Relaxed structures from a DFT study of N on O's site in amorphous In-Ga-Zn oxide (In:Ga:Zn = 3:2:1)

They can include metastable forms and reference structures, such as a clean host or a free molecule. Learned potentials proposed many of the starting structures, and made any amorphous part.

A periodic cell (Ga24In36NO101Zn12, charge +1), relaxed in r2SCAN:
174
Lattice="13.0886 0 0 0 13.0886 0 0 0 13.0886" pbc="T T T"
O 5.085 2.844 0.05
O 8.338 9.965 0.008
O 2.683 0.553 0.131
O 3.012 10.7 0.243
O 3.831 5.337 0.299
Ga 7.578 8.305 0.301
O 10.571 0.236 0.47
In 12.634 7.269 0.505
O 3.275 8.011 0.617
O 10.8 8.249 0.75
O 13.071 1.164 0.934
O 11.634 5.277 1.033
In 7.175 11.536 1.024
O 5.48 10.35 1.08
O 7.974 4.786 1.169
O 0.503 9.102 1.247
O 5.648 0.087 1.407
Zn 4.708 6.786 1.421
Ga 1.715 1.432 1.461
Ga 8.269 2.927 1.459
In 3.737 12.197 1.478
O 10.084 3.01 1.608
In 4.168 3.77 1.649
O 2.115 3.219 1.708
Zn 11.365 1.666 1.753
In 0.675 4.707 1.781
O 10.773 10.595 1.942
O 7.703 7.815 2.093
Zn 2.176 8.332 2.204
Zn 10.177 12.371 2.303
O 5.537 5.29 2.486
O 0.91 6.651 2.517
Ga 7.483 5.991 2.571
In 9.841 8.3 2.634
O 8.299 12.086 2.622
O 2.674 0.462 2.687
In 10.583 4.548 2.852
Zn 5.09 9.678 2.851
In 12.647 10.018 2.853
Zn 5.955 1.23 2.953
O 7.44 2.546 3.072
O 9.552 6.254 3.174
O 4.091 8.073 3.217
O 11.213 0.541 3.337
O 12.508 4.005 3.272
O 3.836 11.154 3.356
O 4.496 2.616 3.498
O 0.478 11.724 3.654
O 1.376 9.055 3.873
O 0.822 1.759 4.022
O 11.397 8.832 4.003
Ga 12.83 0.249 4.073
O 6.34 10.519 4.159
In 5.94 3.987 4.339
O 7.289 5.54 4.364
Ga 7.729 12.117 4.375
O 6.06 0.044 4.467
In 2.916 1.413 4.502
In 1 6.968 4.569
Ga 0.328 3.419 4.727
O 9.71 3.781 4.702
O 8.894 8.309 4.729
In 2.145 10.863 4.68
Ga 8.511 2.342 4.929
O 1.575 4.83 4.858
O 8.806 0.482 4.966
Ga 4.915 11.671 4.967
Ga 4.007 8.192 5.082
In 8.989 6.204 5.302
In 7.136 9.091 5.439
O 3.251 12.643 5.507
O 5.643 7.607 5.641
In 10.349 9.588 5.645
O 6.836 2.652 5.703
O 8.52 10.929 5.668
O 4.033 9.991 5.768
O 12.506 0.24 5.921
O 4.571 4.459 5.939
O 2.616 7.383 5.943
O 2.185 2.505 6.21
Ga 2.729 4.31 6.193
O 12.989 7.406 6.236
O 12.428 3.3 6.277
In 10.375 0.218 6.364
Zn 6.086 1.002 6.446
O 10.595 5.607 6.433
O 1.063 10.494 6.498
O 11.163 11.245 6.526
Ga 10.652 3.76 6.615
O 9.56 2.257 6.692
O 5.856 12.116 6.798
Ga 6.125 6.526 7.073
O 7.925 6.852 7.059
Ga 12.892 11.71 7.092
N 5.239 4.869 7.2
In 0.315 1.682 7.279
Ga 11.602 6.888 7.325
In 1.329 8.59 7.295
O 10.437 8.363 7.413
O 6.806 9.51 7.475
Zn 5.025 10.274 7.521
Zn 3.021 12.631 7.471
In 7.806 11.433 7.695
O 2.46 4.805 7.924
O 1.138 12.876 7.879
O 4.049 1.142 7.955
O 9.178 12.982 8.092
O 11.634 1.087 8.339
O 6.644 1.673 8.323
Ga 6.091 3.53 8.377
In 8.227 8.239 8.63
In 8.738 2.009 8.656
O 10.475 3.728 8.74
Zn 0.633 4.789 8.655
O 12.244 5.939 8.737
O 5.565 7.143 8.744
O 3.871 11.229 8.726
In 3.592 6.321 8.834
O 2.798 8.364 8.776
O 12.927 8.624 8.812
O 0.735 2.88 8.996
O 7.814 3.972 8.98
In 11.143 9.651 9.048
O 9.116 10.207 8.953
O 12.235 11.451 8.969
In 2.917 2.587 9.112
In 5.311 0.063 9.255
O 6.815 11.806 9.522
O 4.738 3.565 9.637
Ga 9.298 4.875 9.623
O 9.369 6.714 9.703
In 10.65 12.717 9.683
Ga 3.192 9.877 9.855
In 11.746 2.425 9.984
In 0.844 12.452 9.971
O 2.343 0.752 10.159
O 1.484 5.716 10.304
In 13.053 7.179 10.276
O 9.75 1.441 10.459
O 7.446 8.737 10.558
O 1.715 10.686 10.611
O 4.047 6.278 10.864
In 5.825 7.455 10.878
In 7.986 10.783 10.922
O 12.417 0.484 10.992
O 10.797 9.018 11.059
O 4.368 9.219 11.12
O 4.867 0.796 11.151
O 2.755 3.151 11.364
Ga 9.97 7.416 11.351
O 9.883 11.68 11.351
Zn 1.101 4.139 11.537
O 6.543 5.404 11.472
O 12.331 3.548 11.608
In 4.716 4.314 11.627
O 9.519 4.553 11.556
Ga 3.161 1.329 11.683
O 11.571 6.48 11.682
O 0.897 8.077 11.933
Zn 9.164 0.578 12.21
In 2.522 6.656 12.233
O 7.431 12.496 12.29
Ga 11.215 4.762 12.388
Ga 8.028 5.259 12.461
O 8.642 7.026 12.556
In 1.183 10.093 12.572
In 6.17 1.117 12.691
O 12.571 11.291 12.692
Ga 12.252 0.011 12.781
In 10.657 10.244 12.892
O 7.989 2.016 13.021
O 0.92 5.533 12.998
O 5.816 7.897 13.04
Ga 4.364 9.395 12.974

A periodic cell (Ga24In36NO101Zn12, charge +1), relaxed in HSE06:
174
Lattice="13.0886 0 0 0 13.0886 0 0 0 13.0886" pbc="T T T"
O 8.315 9.964 0.008
O 5.108 2.865 0.057
O 2.725 0.577 0.167
Ga 7.57 8.309 0.316
O 2.994 10.708 0.265
O 10.569 0.246 0.448
O 3.832 5.343 0.355
In 12.622 7.293 0.473
O 3.278 8.032 0.647
O 10.791 8.255 0.761
O 0.002 1.143 0.916
O 11.679 5.335 1.024
In 7.165 11.535 1.016
O 5.469 10.361 1.092
O 7.985 4.781 1.179
O 0.484 9.099 1.241
O 5.647 0.083 1.396
Ga 8.339 2.925 1.409
Ga 1.718 1.438 1.478
O 10.158 3.077 1.488
Zn 4.704 6.794 1.462
In 3.738 12.201 1.488
Zn 11.372 1.668 1.714
O 2.132 3.224 1.725
In 4.189 3.76 1.661
In 0.737 4.748 1.783
O 10.835 10.644 1.877
O 7.733 7.764 2.092
Zn 2.162 8.353 2.221
Zn 10.172 12.376 2.281
O 5.559 5.28 2.524
O 0.973 6.662 2.539
Ga 7.482 5.953 2.584
In 9.845 8.247 2.636
O 8.301 12.014 2.62
O 2.686 0.463 2.692
In 10.648 4.574 2.795
In 12.638 10.036 2.845
Zn 5.987 1.215 2.95
Zn 5.078 9.697 2.866
O 7.536 2.463 3.006
O 9.606 6.239 3.239
O 4.096 8.083 3.243
O 11.212 0.562 3.3
O 12.574 4.083 3.281
O 3.825 11.166 3.37
O 4.532 2.603 3.487
O 0.46 11.733 3.673
O 1.351 9.082 3.875
O 0.828 1.752 3.978
O 11.333 8.904 3.982
Ga 12.81 0.263 4.069
O 6.331 10.494 4.189
O 6.081 0.006 4.449
In 5.948 3.973 4.36
O 7.365 5.451 4.362
Ga 7.73 12.058 4.369
In 2.921 1.399 4.495
O 9.831 3.592 4.53
In 1.037 6.963 4.578
Ga 0.423 3.423 4.697
O 8.848 8.326 4.742
In 2.13 10.876 4.685
Ga 8.531 2.257 4.781
O 1.65 4.846 4.858
O 8.824 0.418 4.959
Ga 4.909 11.673 4.979
Ga 4.007 8.216 5.103
In 8.938 6.297 5.345
In 7.099 9.085 5.489
O 3.254 12.652 5.52
O 6.9 2.599 5.6
O 5.623 7.583 5.668
In 10.32 9.601 5.652
O 8.5 10.901 5.696
O 4.04 10.01 5.777
O 12.487 0.267 5.917
O 4.619 4.391 5.962
O 2.593 7.447 5.951
O 2.171 2.52 6.152
O 12.47 3.312 6.217
Ga 2.775 4.302 6.208
O 12.975 7.378 6.21
Ga 10.668 3.703 6.262
In 10.368 0.217 6.378
Zn 6.212 0.98 6.414
O 10.539 5.547 6.377
O 1.046 10.506 6.498
O 11.16 11.258 6.494
O 9.595 2.266 6.659
O 5.874 12.133 6.804
Ga 6.056 6.509 7.128
O 7.862 6.88 7.099
Ga 12.875 11.724 7.088
N 5.34 4.783 7.162
In 0.287 1.695 7.288
Ga 11.578 6.83 7.272
In 1.276 8.606 7.286
O 10.45 8.33 7.378
O 6.785 9.517 7.505
Zn 5.018 10.309 7.541
Zn 3.012 12.651 7.496
In 7.81 11.431 7.71
O 2.485 4.862 7.905
O 1.115 12.888 7.882
O 4.018 1.149 8.032
O 9.173 12.99 8.084
O 6.678 1.678 8.295
O 11.639 1.094 8.361
Ga 6.086 3.514 8.415
In 8.798 2.074 8.639
Zn 0.635 4.785 8.612
O 12.251 5.945 8.699
In 8.21 8.242 8.654
O 3.856 11.237 8.741
O 5.433 7.119 8.77
O 2.718 8.402 8.798
O 12.916 8.632 8.826
O 10.43 3.677 8.907
In 3.447 6.387 8.946
O 9.116 10.177 8.933
O 0.77 2.889 8.968
O 7.787 3.971 9.043
In 11.133 9.63 9.044
O 12.202 11.445 8.956
In 2.91 2.571 9.174
In 5.354 0.108 9.255
O 6.814 11.811 9.523
O 4.731 3.549 9.671
Ga 9.276 4.86 9.687
O 9.339 6.707 9.722
In 10.631 12.711 9.677
Ga 3.163 9.904 9.869
In 11.716 2.412 10.026
In 0.81 12.456 9.966
O 2.283 0.762 10.214
O 1.493 5.738 10.262
In 13.051 7.173 10.26
O 9.73 1.395 10.456
O 7.388 8.753 10.54
O 1.698 10.716 10.63
O 4.019 6.284 10.935
In 5.791 7.463 10.892
In 7.964 10.782 10.928
O 12.395 0.475 10.99
O 10.782 9.008 11.055
O 4.325 9.219 11.136
O 4.867 0.804 11.153
Ga 9.97 7.404 11.35
O 9.862 11.648 11.331
O 2.758 3.151 11.392
Zn 1.107 4.156 11.527
O 6.518 5.434 11.51
O 12.341 3.555 11.622
In 4.711 4.321 11.648
O 9.508 4.587 11.623
Ga 3.159 1.318 11.7
O 11.578 6.479 11.667
O 0.893 8.075 11.928
Zn 9.149 0.565 12.192
In 2.526 6.681 12.3
O 7.411 12.489 12.292
Ga 11.223 4.763 12.403
Ga 8.011 5.294 12.486
O 8.63 7.052 12.55
In 1.177 10.097 12.576
In 6.162 1.121 12.696
O 12.568 11.283 12.651
Ga 12.249 13.084 12.776
In 10.654 10.243 12.876
O 7.982 2.002 13.004
O 0.935 5.543 12.99
Ga 4.353 9.41 12.987
O 5.809 7.915 13.055

A periodic cell (Ga24In36NO101Zn12, net moment 1 μB), relaxed in r2SCAN:
174
Lattice="13.0886 0 0 0 13.0886 0 0 0 13.0886" pbc="T T T"
O 8.306 9.924 0.038
O 2.813 0.657 0.051
O 5.156 2.93 0.13
O 3.026 10.811 0.217
O 3.743 5.375 0.389
Ga 7.599 8.249 0.361
O 10.622 0.384 0.462
In 12.587 7.324 0.529
O 3.225 8.134 0.612
O 0.089 1.264 0.836
O 10.761 8.319 0.83
O 11.63 5.348 1.063
In 7.144 11.511 1.099
O 8.009 4.727 1.175
O 0.473 9.177 1.203
O 5.465 10.308 1.171
Ga 1.822 1.543 1.332
Ga 8.376 2.845 1.362
O 10.182 3.09 1.396
Zn 4.655 6.863 1.388
O 5.644 0.108 1.473
In 3.711 12.275 1.526
In 4.215 3.828 1.747
Zn 11.555 1.832 1.775
In 0.66 4.73 1.776
O 10.949 10.861 1.806
O 2.144 3.286 1.87
O 7.821 7.59 2.107
Zn 2.112 8.386 2.199
Zn 10.19 12.54 2.279
O 5.477 5.412 2.459
Ga 7.254 5.836 2.501
O 0.764 6.701 2.459
O 8.374 11.964 2.65
O 2.63 0.613 2.689
In 9.861 8.166 2.724
In 10.552 4.499 2.834
In 12.638 10.164 2.809
Zn 6.029 1.282 3.05
O 7.712 2.267 2.954
O 12.464 3.582 3.011
Zn 4.979 9.624 2.954
O 4.048 7.939 3.15
O 11.345 0.651 3.292
O 3.779 11.149 3.325
O 4.63 2.682 3.558
O 10.19 6.31 3.591
O 0.559 11.763 3.719
O 1.258 9.107 3.811
O 11.309 9.066 3.985
O 6.333 10.439 4.149
Ga 12.854 0.232 4.168
O 7.421 5.311 4.257
Ga 7.745 12.036 4.389
O 6.097 13.026 4.441
In 3.003 1.544 4.54
In 0.682 7.109 4.507
O 0.844 1.701 4.66
Ga 0.094 3.415 4.671
O 9.788 3.602 4.663
O 8.787 8.288 4.748
In 2.192 10.788 4.747
Ga 8.504 2.225 4.771
In 5.728 4.127 4.811
Ga 3.979 7.217 4.849
O 8.896 0.38 4.919
O 1.102 4.938 4.857
O 3.948 5.322 4.871
Ga 4.891 11.679 4.947
In 8.941 6.217 5.326
O 3.269 12.749 5.443
O 6.811 2.456 5.527
In 6.999 9.032 5.495
O 5.559 7.491 5.727
In 10.262 9.564 5.692
O 8.501 10.894 5.74
O 2.398 7.42 5.788
O 4.039 10.212 5.819
Ga 2.604 4.681 5.938
O 12.308 0.046 5.966
O 12.768 7.515 6.231
O 2.726 2.841 6.253
O 12.291 3.252 6.263
In 10.262 0.144 6.473
O 1.044 10.484 6.532
Zn 6.019 1.02 6.555
Ga 10.518 3.677 6.589
O 10.422 5.52 6.574
O 9.434 2.195 6.746
O 11.105 11.031 6.866
O 5.963 12.16 6.905
N 5.801 4.567 6.983
O 7.857 6.839 7.092
In 0.193 1.627 7.166
Ga 6.077 6.44 7.198
Ga 12.864 11.658 7.164
In 1.267 8.563 7.27
Ga 11.478 6.83 7.36
Zn 3.05 12.574 7.383
O 10.305 8.297 7.46
O 6.757 9.458 7.531
Zn 4.997 10.306 7.494
O 2.461 5.111 7.723
O 4.202 1.046 7.806
In 7.78 11.391 7.779
O 1.158 12.918 7.796
O 9.165 12.934 8.224
O 11.622 1.089 8.363
O 6.664 1.684 8.454
Zn 0.666 4.814 8.536
In 2.986 2.592 8.594
Ga 6.149 3.52 8.561
In 8.276 8.223 8.63
O 12.251 5.929 8.733
In 8.747 1.985 8.754
O 0.838 2.907 8.755
O 10.469 3.687 8.774
O 5.361 6.983 8.786
O 2.732 8.473 8.785
O 12.885 8.636 8.81
O 3.893 11.3 8.756
In 11.132 9.716 8.974
O 9.092 10.192 9.034
In 3.333 6.438 9.055
O 12.323 11.495 9.079
O 7.837 3.935 9.206
In 5.328 0.016 9.279
O 4.574 3.713 9.512
O 6.795 11.739 9.625
Ga 9.355 4.857 9.681
O 9.403 6.692 9.716
In 10.703 12.717 9.766
Ga 3.207 9.951 9.868
In 0.927 12.572 9.945
O 2.432 0.903 9.988
In 11.756 2.444 9.986
O 1.494 5.772 10.224
In 12.997 7.2 10.282
O 9.807 1.433 10.513
O 7.434 8.672 10.543
O 1.767 10.802 10.623
In 5.807 7.445 10.91
O 12.498 0.581 10.985
O 4.005 6.339 11.011
In 7.977 10.739 11
O 4.93 0.952 11.099
O 10.792 9.044 11.054
O 4.379 9.26 11.129
Ga 9.952 7.447 11.352
O 9.859 11.704 11.414
Ga 3.192 1.45 11.549
O 2.763 3.249 11.54
O 12.355 3.633 11.549
Zn 1.123 4.186 11.495
O 6.493 5.383 11.515
O 9.54 4.541 11.6
In 4.636 4.336 11.681
O 11.551 6.512 11.717
O 0.872 8.113 11.916
Zn 9.155 0.561 12.239
In 2.47 6.71 12.34
Ga 11.221 4.773 12.436
O 7.398 12.478 12.371
Ga 8.016 5.219 12.458
O 8.633 6.993 12.545
In 1.197 10.151 12.548
O 12.605 11.373 12.573
Ga 12.281 0.081 12.777
In 6.133 1.127 12.751
O 7.976 2.042 12.898
In 10.696 10.29 12.891
O 0.869 5.545 12.973
Ga 4.364 9.48 12.986
O 5.823 7.907 13.074

A periodic cell (Ga24In36NO101Zn12, net moment 1 μB), relaxed in HSE06:
174
Lattice="13.0886 0 0 0 13.0886 0 0 0 13.0886" pbc="T T T"
O 2.807 0.661 0.046
O 8.291 9.923 0.048
O 5.154 2.932 0.108
O 3.001 10.804 0.222
O 3.737 5.372 0.373
Ga 7.588 8.254 0.371
O 10.613 0.367 0.482
In 12.593 7.332 0.525
O 3.219 8.132 0.602
O 10.766 8.312 0.847
O 0.089 1.216 0.876
O 11.644 5.375 1.074
In 7.124 11.512 1.097
O 8.014 4.725 1.188
O 0.462 9.17 1.204
O 5.45 10.316 1.154
Ga 1.824 1.545 1.333
Ga 8.392 2.85 1.348
O 10.198 3.098 1.395
Zn 4.655 6.864 1.368
O 5.623 0.103 1.455
In 3.693 12.28 1.503
In 4.233 3.833 1.725
Zn 11.542 1.805 1.786
O 2.157 3.294 1.837
In 0.69 4.746 1.777
O 10.962 10.86 1.806
O 7.82 7.587 2.109
Zn 2.104 8.387 2.193
Zn 10.177 12.519 2.3
O 5.49 5.422 2.415
Ga 7.26 5.831 2.518
O 0.785 6.697 2.478
O 8.348 11.941 2.649
O 2.666 0.627 2.676
In 9.854 8.142 2.724
In 10.585 4.513 2.811
In 12.627 10.155 2.818
O 7.714 2.229 2.915
Zn 4.967 9.633 2.932
Zn 6.011 1.274 3.037
O 12.491 3.631 3.022
O 4.052 7.949 3.143
O 11.34 0.637 3.314
O 3.741 11.148 3.305
O 4.646 2.704 3.536
O 10.097 6.28 3.579
O 1.24 9.119 3.801
O 0.517 11.757 3.768
O 11.27 9.067 3.972
O 6.311 10.441 4.144
Ga 12.857 0.255 4.195
O 7.404 5.301 4.274
Ga 7.708 12.013 4.383
O 6.067 13.014 4.447
In 3.023 1.554 4.527
In 0.741 7.104 4.515
O 0.883 1.712 4.601
O 9.794 3.532 4.58
Ga 8.479 2.189 4.702
Ga 0.161 3.416 4.662
In 5.727 4.113 4.838
Ga 4.007 7.246 4.848
O 8.765 8.292 4.766
In 2.163 10.781 4.755
O 8.861 0.361 4.901
O 1.16 4.937 4.858
O 3.998 5.363 4.881
Ga 4.829 11.69 4.874
In 8.896 6.247 5.344
O 3.252 12.765 5.435
O 6.822 2.445 5.501
In 6.997 9.071 5.504
O 5.576 7.527 5.742
In 10.25 9.56 5.689
O 8.484 10.889 5.734
O 2.424 7.503 5.76
O 4.033 10.263 5.817
Ga 2.663 4.69 5.935
O 12.303 0.133 6.003
O 2.878 2.872 6.206
O 12.314 3.253 6.229
O 12.798 7.473 6.224
In 10.235 0.097 6.412
Ga 10.523 3.651 6.379
O 10.403 5.484 6.529
O 1.021 10.477 6.537
Zn 6.053 1.022 6.566
O 9.498 2.181 6.734
O 11.1 11.094 6.74
N 5.833 4.588 6.994
O 6.021 12.194 6.989
O 7.859 6.84 7.126
Ga 12.848 11.672 7.148
Ga 6.073 6.469 7.212
In 0.121 1.646 7.268
Ga 11.481 6.79 7.324
In 1.255 8.562 7.274
O 10.346 8.289 7.443
Zn 3.037 12.582 7.39
O 6.776 9.473 7.534
Zn 5.025 10.368 7.478
O 2.463 5.241 7.67
O 4.222 1.019 7.83
In 7.813 11.39 7.803
O 1.132 12.912 7.808
O 9.196 12.941 8.193
O 6.702 1.701 8.447
O 11.646 1.116 8.502
Zn 0.702 4.83 8.494
In 3.033 2.547 8.597
Ga 6.165 3.523 8.573
In 8.278 8.228 8.642
In 8.79 2.022 8.729
O 0.974 2.942 8.659
O 12.262 5.919 8.705
O 5.353 6.996 8.797
O 2.71 8.491 8.786
O 12.897 8.618 8.835
O 3.901 11.303 8.762
O 10.443 3.656 8.909
In 11.148 9.667 9.021
O 9.128 10.171 9.018
O 12.272 11.476 9.044
In 3.327 6.478 9.056
O 7.83 3.946 9.229
In 5.383 0.001 9.267
O 4.584 3.692 9.507
Ga 9.339 4.86 9.724
O 9.396 6.697 9.733
O 6.844 11.737 9.651
In 10.67 12.689 9.764
Ga 3.191 9.97 9.864
In 0.886 12.574 9.944
O 2.391 0.895 10
In 11.629 2.411 10.144
O 1.492 5.76 10.222
In 13.001 7.161 10.277
O 9.742 1.373 10.53
O 7.418 8.679 10.532
O 1.744 10.815 10.621
In 5.796 7.453 10.913
O 12.472 0.539 11.034
O 3.993 6.345 11.003
In 7.98 10.721 11.023
O 4.927 0.915 11.09
O 10.778 9.033 11.079
O 4.355 9.268 11.127
Ga 9.95 7.434 11.366
O 9.856 11.668 11.418
Ga 3.191 1.433 11.537
O 2.773 3.236 11.534
Zn 1.132 4.18 11.496
O 6.475 5.399 11.539
O 12.357 3.618 11.613
O 9.532 4.566 11.648
In 4.625 4.338 11.671
O 11.554 6.508 11.715
O 0.865 8.102 11.911
Zn 9.133 0.527 12.263
In 2.468 6.711 12.338
O 7.388 12.47 12.386
Ga 11.223 4.786 12.461
Ga 7.997 5.238 12.481
In 1.187 10.137 12.54
O 8.62 7.006 12.552
O 12.595 11.336 12.597
In 6.124 1.126 12.74
Ga 12.275 0.038 12.817
O 7.963 2.024 12.912
In 10.693 10.275 12.908
O 0.873 5.555 12.979
Ga 4.345 9.486 12.977
O 5.819 7.923 13.064

A periodic cell (Ga24In36NO101Zn12, charge -1), relaxed in r2SCAN:
174
Lattice="13.0886 0 0 0 13.0886 0 0 0 13.0886" pbc="T T T"
O 8.316 9.937 0.042
O 2.819 0.645 0.059
O 5.163 2.948 0.181
O 3.027 10.822 0.218
O 10.628 0.401 0.449
O 3.704 5.374 0.391
Ga 7.61 8.261 0.358
In 12.583 7.33 0.526
O 3.216 8.143 0.58
O 0.107 1.265 0.83
O 10.771 8.343 0.853
O 11.623 5.365 1.065
In 7.149 11.525 1.107
O 8.045 4.725 1.189
O 0.486 9.175 1.201
O 5.46 10.33 1.173
Ga 1.842 1.549 1.335
Ga 8.406 2.842 1.348
Zn 4.649 6.884 1.339
O 10.213 3.1 1.373
O 5.661 0.119 1.49
In 3.731 12.275 1.538
Zn 11.577 1.839 1.767
In 4.225 3.867 1.801
In 0.677 4.734 1.771
O 11.03 10.922 1.763
O 2.154 3.288 1.896
O 7.829 7.59 2.101
Zn 2.119 8.376 2.199
Zn 10.201 12.55 2.281
O 5.49 5.479 2.382
Ga 7.26 5.832 2.505
O 0.774 6.698 2.466
O 2.646 0.616 2.694
In 9.851 8.152 2.736
O 8.413 11.895 2.654
In 10.559 4.498 2.835
In 12.65 10.158 2.811
O 7.771 2.205 2.924
O 12.479 3.603 3.018
Zn 4.988 9.619 2.957
Zn 6.042 1.309 3.094
O 4.022 7.953 3.13
O 11.361 0.663 3.283
O 3.783 11.141 3.331
O 4.648 2.695 3.594
O 10.186 6.301 3.607
O 0.57 11.761 3.725
O 1.25 9.098 3.818
O 11.273 9.109 3.971
Ga 12.864 0.232 4.165
O 7.415 5.278 4.247
O 6.337 10.386 4.169
Ga 7.767 12.003 4.387
O 6.125 12.969 4.39
In 3.015 1.549 4.544
In 0.712 7.08 4.52
O 0.851 1.701 4.646
Ga 0.115 3.421 4.679
O 9.799 3.574 4.651
O 3.897 5.294 4.727
O 8.78 8.276 4.748
Ga 8.522 2.187 4.75
Ga 3.98 7.178 4.81
In 2.199 10.778 4.75
O 8.937 0.346 4.907
O 1.116 4.934 4.904
In 5.739 4.116 4.97
Ga 4.909 11.667 4.957
In 8.91 6.205 5.334
O 3.285 12.754 5.442
O 6.815 2.363 5.468
In 6.981 8.973 5.522
O 5.531 7.458 5.724
In 10.246 9.562 5.698
O 2.417 7.417 5.787
O 4.029 10.219 5.832
O 8.501 10.879 5.752
O 12.324 0.041 5.965
Ga 2.673 4.677 5.953
O 12.766 7.511 6.225
O 2.677 2.824 6.277
O 12.284 3.235 6.258
In 10.279 0.154 6.488
O 1.05 10.474 6.54
Zn 6.023 1.018 6.583
Ga 10.511 3.666 6.573
O 10.406 5.51 6.569
O 9.423 2.19 6.747
O 11.113 11.024 6.872
O 5.958 12.157 6.879
N 5.554 4.581 7.018
O 7.81 6.88 7.061
In 0.221 1.631 7.165
Ga 6.038 6.353 7.196
Ga 12.872 11.653 7.166
Ga 11.47 6.823 7.347
In 1.275 8.547 7.272
Zn 3.058 12.571 7.381
O 10.299 8.289 7.458
O 6.743 9.477 7.541
Zn 4.988 10.306 7.501
O 2.426 5.128 7.724
O 4.198 1.041 7.814
In 7.773 11.398 7.774
O 1.165 12.912 7.8
O 9.16 12.939 8.224
O 11.63 1.088 8.347
O 6.642 1.702 8.451
Ga 6.107 3.577 8.493
Zn 0.66 4.82 8.535
In 3.006 2.618 8.588
In 8.232 8.22 8.63
O 12.238 5.93 8.729
In 8.714 1.999 8.756
O 0.833 2.911 8.771
O 10.451 3.69 8.773
O 5.414 7.032 8.807
O 2.739 8.449 8.788
O 12.884 8.639 8.807
O 3.893 11.302 8.761
In 3.399 6.406 9.022
In 11.123 9.716 8.963
O 9.081 10.187 9.024
O 12.323 11.496 9.082
O 7.806 3.94 9.218
In 5.324 0.043 9.302
O 4.579 3.663 9.594
O 6.795 11.761 9.624
Ga 9.326 4.853 9.68
O 9.377 6.691 9.707
In 10.706 12.726 9.759
Ga 3.208 9.939 9.859
O 2.434 0.908 9.99
In 11.755 2.455 9.969
In 0.93 12.571 9.95
O 1.493 5.769 10.233
In 12.997 7.197 10.274
O 9.804 1.44 10.5
O 7.448 8.682 10.565
O 1.773 10.796 10.615
In 5.809 7.451 10.915
O 12.498 0.596 10.976
O 4.007 6.333 11.002
O 10.782 9.05 11.05
In 7.978 10.75 10.998
O 4.923 0.934 11.138
O 4.387 9.274 11.125
Ga 9.939 7.45 11.332
O 9.861 11.711 11.405
O 12.34 3.637 11.547
Zn 1.111 4.183 11.491
Ga 3.182 1.449 11.558
O 2.738 3.238 11.613
O 9.534 4.55 11.601
O 6.481 5.399 11.563
In 4.627 4.326 11.71
O 11.539 6.52 11.709
O 0.86 8.119 11.908
Zn 9.157 0.572 12.228
In 2.458 6.706 12.312
Ga 11.214 4.781 12.439
O 7.405 12.493 12.379
Ga 8.017 5.224 12.474
In 1.206 10.152 12.546
O 12.62 11.383 12.522
O 8.644 6.999 12.553
Ga 12.288 0.085 12.769
In 6.134 1.148 12.778
O 7.983 2.062 12.877
In 10.707 10.299 12.882
O 0.85 5.556 12.971
Ga 4.365 9.496 12.981
O 5.829 7.943 13.066
